Relaxed structures: Fm-3m ScN(100) on P-3m1 CaMg2N2(0001)

8 cells of ScN(100) on 7 of CaMg2N2(0001), with [01-1] along [1-100]; the film is strained by −3.2% and −4.2% in the plane and +1.9% along its normal. The learned potential PET-MAD placed the film on the substrate, for up to three pairs of terminations. DFT then relaxed up to 6 Å on each side of the interface, with the rest of the substrate held and the rest of the film rigid, and the same atoms of each slab alone.

The interface (21 Ca, 42 Mg, 122 N and 80 Sc atoms), relaxed in r2SCAN+rVV10:
265
Lattice="0 6.1023 0 -12.331 -3.0511 0 0 0 53.76" pbc="T T F"
Mg -10.569 -2.032 7.311
Mg -8.808 1.019 7.311
Mg -5.285 1.019 7.311
Mg -1.761 1.019 7.311
Mg -7.046 4.07 7.311
Mg -3.523 4.07 7.311
Mg 0 4.07 7.311
N -8.807 -1.016 7.902
N -5.284 -1.016 7.902
N -10.569 2.035 7.902
N -7.046 2.035 7.902
N -3.522 2.035 7.902
N 0.001 2.035 7.902
N -1.761 5.086 7.902
Ca -12.324 -3.047 9.504
Ca -10.563 0.004 9.504
Ca -7.04 0.004 9.504
Ca -3.517 0.004 9.504
Ca -8.801 3.055 9.504
Ca -5.278 3.055 9.504
Ca -1.755 3.055 9.504
N -10.569 -2.034 11.13
N -8.807 1.017 11.13
N -5.284 1.017 11.13
N -1.761 1.017 11.13
N -7.045 4.068 11.13
N -3.522 4.068 11.13
N 0.001 4.068 11.13
Mg -8.807 -1.017 11.675
Mg -5.284 -1.017 11.675
Mg -10.569 2.034 11.675
Mg -7.046 2.034 11.675
Mg -3.522 2.034 11.675
Mg 0.001 2.034 11.675
Mg -1.761 5.085 11.675
Mg -10.569 -2.034 13.364
Mg -8.808 1.017 13.364
Mg -5.285 1.017 13.364
Mg -1.762 1.017 13.364
Mg -7.046 4.068 13.364
Mg -3.523 4.068 13.364
Mg 0 4.068 13.364
N -8.808 -1.017 13.922
N -5.285 -1.017 13.922
N -10.569 2.034 13.922
N -7.046 2.034 13.922
N -3.523 2.034 13.922
N 0 2.034 13.922
N -1.762 5.085 13.922
Ca -10.569 0 15.539
Ca -7.046 0 15.539
Ca -3.523 0 15.539
Ca 0 0 15.539
Ca -8.808 3.051 15.539
Ca -5.285 3.051 15.539
Ca -1.762 3.051 15.539
N -10.569 -2.034 17.155
N -8.808 1.017 17.155
N -5.285 1.017 17.155
N -1.762 1.017 17.155
N -7.046 4.068 17.155
N -3.523 4.068 17.155
N 0 4.068 17.155
Mg -8.808 -1.017 17.714
Mg -5.285 -1.017 17.714
Mg -10.569 2.034 17.714
Mg -7.046 2.034 17.714
Mg -3.523 2.034 17.714
Mg 0 2.034 17.714
Mg -1.762 5.085 17.714
Mg -10.574 -2.035 19.396
Mg -8.805 1.02 19.399
Mg -5.285 1.037 19.416
Mg -1.762 1.03 19.41
Mg -7.045 4.058 19.409
Mg -3.525 4.051 19.416
Mg 0.001 4.064 19.4
N -12.325 -1.015 19.961
N -8.806 -1.02 19.955
N -5.286 -1.017 19.967
N -10.573 2.033 19.954
N -7.054 2.034 19.97
N -3.521 2.033 19.972
N -1.762 5.083 19.961
Ca -7.016 0.018 21.539
Ca -3.534 0.015 21.523
Ca -10.506 -0.01 21.554
Ca -0.047 0.008 21.551
Ca -8.884 3.042 21.57
Ca -1.703 3.06 21.621
Ca -5.311 3.068 21.662
N -5.31 1.017 23.016
N -1.695 1.011 23.03
N -10.446 -2.051 23.147
N -8.924 1.001 23.077
N -0.126 4.05 23.3
N -6.957 4.044 23.392
N -3.556 4.043 23.395
Mg -12.128 -1.004 23.747
Mg -7.231 2.02 23.715
Mg -3.458 2.005 23.668
Mg -8.678 -0.954 23.787
Mg -5.245 -0.894 23.825
Mg -10.745 2.077 23.77
Mg -1.86 5.186 23.809
Sc -6.735 3.793 25.871
Sc -3.625 3.789 25.88
Sc -0.51 3.788 25.927
Sc -9.843 -2.323 26.031
N -11.391 -0.814 26.005
N -8.29 -0.806 26.019
N -5.178 -0.796 26.027
N -11.289 2.241 26.013
N -8.2 2.239 26.022
N -2.07 5.302 26.021
Sc -9.739 0.726 26.08
Sc -0.602 0.727 26.13
N -2.128 2.246 26.069
N -5.157 2.253 26.104
Sc -6.67 0.727 26.169
Sc -3.645 0.726 26.193
N -9.8 -2.324 28.284
Sc -11.348 -0.792 28.306
Sc -8.254 -0.818 28.311
Sc -5.173 -0.831 28.323
N -9.792 0.726 28.283
N -6.712 0.722 28.307
N -3.63 0.72 28.319
N -0.55 0.724 28.293
Sc -11.334 2.243 28.306
Sc -8.242 2.271 28.308
Sc -5.17 2.288 28.312
Sc -2.095 2.282 28.308
N -6.719 3.786 28.342
N -3.628 3.789 28.348
N -0.542 3.782 28.312
Sc -2.088 5.276 28.317
Sc -9.8 -2.324 30.598
N -11.337 -0.8 30.586
N -8.261 -0.797 30.596
N -5.174 -0.795 30.604
Sc -9.792 0.727 30.598
Sc -6.71 0.727 30.602
Sc -3.631 0.728 30.6
Sc -0.552 0.727 30.599
N -11.334 2.253 30.59
N -8.258 2.251 30.591
N -5.173 2.25 30.609
N -2.087 2.251 30.601
Sc -6.715 3.779 30.602
Sc -3.63 3.778 30.604
Sc -0.545 3.779 30.599
N -2.084 5.306 30.601
N -9.796 -2.324 32.885
Sc -11.338 -0.798 32.885
Sc -8.255 -0.798 32.885
Sc -5.172 -0.798 32.885
N -9.796 0.727 32.885
N -6.713 0.727 32.885
N -3.631 0.727 32.885
N -0.548 0.727 32.885
Sc -11.338 2.253 32.885
Sc -8.255 2.253 32.885
Sc -5.172 2.253 32.885
Sc -2.089 2.253 32.885
N -6.713 3.778 32.885
N -3.631 3.778 32.885
N -0.548 3.778 32.885
Sc -2.089 5.304 32.885
Sc -9.796 -2.324 35.18
N -11.338 -0.798 35.18
N -8.255 -0.798 35.18
N -5.172 -0.798 35.18
Sc -9.796 0.727 35.18
Sc -6.713 0.727 35.18
Sc -3.631 0.727 35.18
Sc -0.548 0.727 35.18
N -11.338 2.253 35.18
N -8.255 2.253 35.18
N -5.172 2.253 35.18
N -2.089 2.253 35.18
Sc -6.713 3.778 35.18
Sc -3.631 3.778 35.18
Sc -0.548 3.778 35.18
N -2.089 5.304 35.18
N -9.796 -2.324 37.474
Sc -11.338 -0.798 37.474
Sc -8.255 -0.798 37.474
Sc -5.172 -0.798 37.474
N -9.796 0.727 37.474
N -6.713 0.727 37.474
N -3.631 0.727 37.474
N -0.548 0.727 37.474
Sc -11.338 2.253 37.474
Sc -8.255 2.253 37.474
Sc -5.172 2.253 37.474
Sc -2.089 2.253 37.474
N -6.713 3.778 37.474
N -3.631 3.778 37.474
N -0.548 3.778 37.474
Sc -2.089 5.304 37.474
Sc -9.796 -2.324 39.769
N -11.338 -0.798 39.769
N -8.255 -0.798 39.769
N -5.172 -0.798 39.769
Sc -9.796 0.727 39.769
Sc -6.713 0.727 39.769
Sc -3.631 0.727 39.769
Sc -0.548 0.727 39.769
N -11.338 2.253 39.769
N -8.255 2.253 39.769
N -5.172 2.253 39.769
N -2.089 2.253 39.769
Sc -6.713 3.778 39.769
Sc -3.631 3.778 39.769
Sc -0.548 3.778 39.769
N -2.089 5.304 39.769
N -9.796 -2.324 42.064
Sc -11.338 -0.798 42.064
Sc -8.255 -0.798 42.064
Sc -5.172 -0.798 42.064
N -9.796 0.727 42.064
N -6.713 0.727 42.064
N -3.631 0.727 42.064
N -0.548 0.727 42.064
Sc -11.338 2.253 42.064
Sc -8.255 2.253 42.064
Sc -5.172 2.253 42.064
Sc -2.089 2.253 42.064
N -6.713 3.778 42.064
N -3.631 3.778 42.064
N -0.548 3.778 42.064
Sc -2.089 5.304 42.064
Sc -9.794 -2.325 44.314
N -11.338 -0.799 44.33
N -8.255 -0.799 44.33
N -5.172 -0.799 44.33
Sc -9.794 0.727 44.314
Sc -6.712 0.727 44.314
Sc -3.629 0.727 44.314
Sc -0.546 0.727 44.314
N -11.338 2.252 44.33
N -8.255 2.252 44.33
N -5.172 2.252 44.33
N -2.089 2.252 44.33
Sc -6.712 3.778 44.314
Sc -3.629 3.778 44.314
Sc -0.546 3.778 44.314
N -2.089 5.303 44.33
Sc -11.337 -0.8 46.538
Sc -8.255 -0.8 46.538
Sc -5.172 -0.8 46.538
Sc -11.337 2.251 46.538
Sc -8.255 2.251 46.538
Sc -5.172 2.251 46.538
Sc -2.089 2.251 46.538
Sc -2.089 5.302 46.538
N -9.796 -2.324 46.56
N -9.796 0.727 46.56
N -6.713 0.727 46.56
N -3.63 0.727 46.56
N -0.547 0.727 46.56
N -6.713 3.778 46.56
N -3.63 3.778 46.56
N -0.547 3.778 46.56

The strained slab of Fm-3m ScN(100) alone (80 N and 80 Sc atoms), relaxed in r2SCAN+rVV10:
160
Lattice="0 6.1023 0 -12.331 -3.0511 0 0 0 33.6" pbc="T T F"
Sc -9.801 -2.323 6.533
N -11.342 -0.797 6.533
N -8.26 -0.797 6.533
N -5.177 -0.797 6.533
Sc -9.801 0.728 6.533
Sc -6.718 0.728 6.533
Sc -3.635 0.728 6.533
Sc -0.553 0.728 6.533
N -11.342 2.254 6.533
N -8.26 2.254 6.533
N -5.177 2.254 6.533
N -2.094 2.254 6.533
Sc -6.718 3.779 6.533
Sc -3.635 3.779 6.533
Sc -0.553 3.779 6.533
N -2.094 5.305 6.533
N -9.801 -2.323 8.764
Sc -11.342 -0.797 8.771
Sc -8.259 -0.797 8.771
Sc -5.177 -0.797 8.771
N -9.801 0.728 8.764
N -6.718 0.728 8.764
N -3.635 0.728 8.764
N -0.553 0.728 8.764
Sc -11.342 2.254 8.771
Sc -8.259 2.254 8.771
Sc -5.177 2.254 8.771
Sc -2.094 2.254 8.771
N -6.718 3.78 8.764
N -3.635 3.78 8.764
N -0.553 3.78 8.764
Sc -2.094 5.305 8.771
Sc -9.801 -2.323 11.057
N -11.342 -0.797 11.056
N -8.259 -0.797 11.056
N -5.177 -0.797 11.056
Sc -9.801 0.728 11.057
Sc -6.718 0.728 11.057
Sc -3.635 0.728 11.057
Sc -0.553 0.728 11.057
N -11.342 2.254 11.056
N -8.259 2.254 11.056
N -5.177 2.254 11.056
N -2.094 2.254 11.056
Sc -6.718 3.779 11.057
Sc -3.635 3.779 11.057
Sc -0.553 3.779 11.057
N -2.094 5.305 11.056
N -9.801 -2.323 13.338
Sc -11.342 -0.797 13.338
Sc -8.259 -0.797 13.338
Sc -5.177 -0.797 13.338
N -9.801 0.728 13.338
N -6.718 0.728 13.338
N -3.635 0.728 13.338
N -0.553 0.728 13.338
Sc -11.342 2.254 13.338
Sc -8.259 2.254 13.338
Sc -5.177 2.254 13.338
Sc -2.094 2.254 13.338
N -6.718 3.78 13.338
N -3.635 3.78 13.338
N -0.553 3.779 13.338
Sc -2.094 5.305 13.338
Sc -9.801 -2.323 15.633
N -11.342 -0.797 15.633
N -8.259 -0.797 15.633
N -5.177 -0.797 15.633
Sc -9.801 0.728 15.633
Sc -6.718 0.728 15.633
Sc -3.635 0.728 15.633
Sc -0.553 0.728 15.633
N -11.342 2.254 15.633
N -8.259 2.254 15.633
N -5.177 2.254 15.633
N -2.094 2.254 15.633
Sc -6.718 3.78 15.633
Sc -3.635 3.78 15.633
Sc -0.553 3.779 15.633
N -2.094 5.305 15.633
N -9.801 -2.323 17.927
Sc -11.342 -0.797 17.927
Sc -8.259 -0.797 17.927
Sc -5.177 -0.797 17.927
N -9.801 0.728 17.927
N -6.718 0.728 17.927
N -3.635 0.728 17.927
N -0.553 0.728 17.927
Sc -11.342 2.254 17.927
Sc -8.259 2.254 17.927
Sc -5.177 2.254 17.927
Sc -2.094 2.254 17.927
N -6.718 3.78 17.927
N -3.635 3.78 17.927
N -0.553 3.779 17.927
Sc -2.094 5.305 17.927
Sc -9.801 -2.323 20.222
N -11.342 -0.797 20.222
N -8.259 -0.797 20.222
N -5.177 -0.797 20.222
Sc -9.801 0.728 20.222
Sc -6.718 0.728 20.222
Sc -3.635 0.728 20.222
Sc -0.553 0.728 20.222
N -11.342 2.254 20.222
N -8.259 2.254 20.222
N -5.177 2.254 20.222
N -2.094 2.254 20.222
Sc -6.718 3.78 20.222
Sc -3.635 3.78 20.222
Sc -0.553 3.779 20.222
N -2.094 5.305 20.222
N -9.801 -2.323 22.517
Sc -11.342 -0.797 22.517
Sc -8.259 -0.797 22.517
Sc -5.177 -0.797 22.517
N -9.801 0.728 22.517
N -6.718 0.728 22.517
N -3.635 0.728 22.517
N -0.553 0.728 22.517
Sc -11.342 2.254 22.517
Sc -8.259 2.254 22.517
Sc -5.177 2.254 22.517
Sc -2.094 2.254 22.517
N -6.718 3.78 22.517
N -3.635 3.78 22.517
N -0.553 3.779 22.517
Sc -2.094 5.305 22.517
Sc -9.799 -2.323 24.767
N -11.342 -0.798 24.782
N -8.259 -0.798 24.782
N -5.177 -0.798 24.782
Sc -9.799 0.728 24.767
Sc -6.716 0.728 24.767
Sc -3.634 0.728 24.767
Sc -0.551 0.728 24.767
N -11.342 2.253 24.782
N -8.259 2.253 24.782
N -5.177 2.253 24.782
N -2.094 2.253 24.782
Sc -6.716 3.779 24.767
Sc -3.634 3.779 24.767
Sc -0.551 3.779 24.767
N -2.094 5.305 24.782
N -9.8 -2.323 27.012
Sc -11.342 -0.799 26.991
Sc -8.259 -0.799 26.991
Sc -5.177 -0.799 26.991
N -9.8 0.728 27.012
N -6.718 0.728 27.012
N -3.635 0.728 27.012
N -0.552 0.728 27.012
Sc -11.342 2.252 26.991
Sc -8.259 2.252 26.991
Sc -5.177 2.252 26.991
Sc -2.094 2.252 26.991
N -6.718 3.779 27.012
N -3.635 3.779 27.012
N -0.552 3.779 27.012
Sc -2.094 5.303 26.991
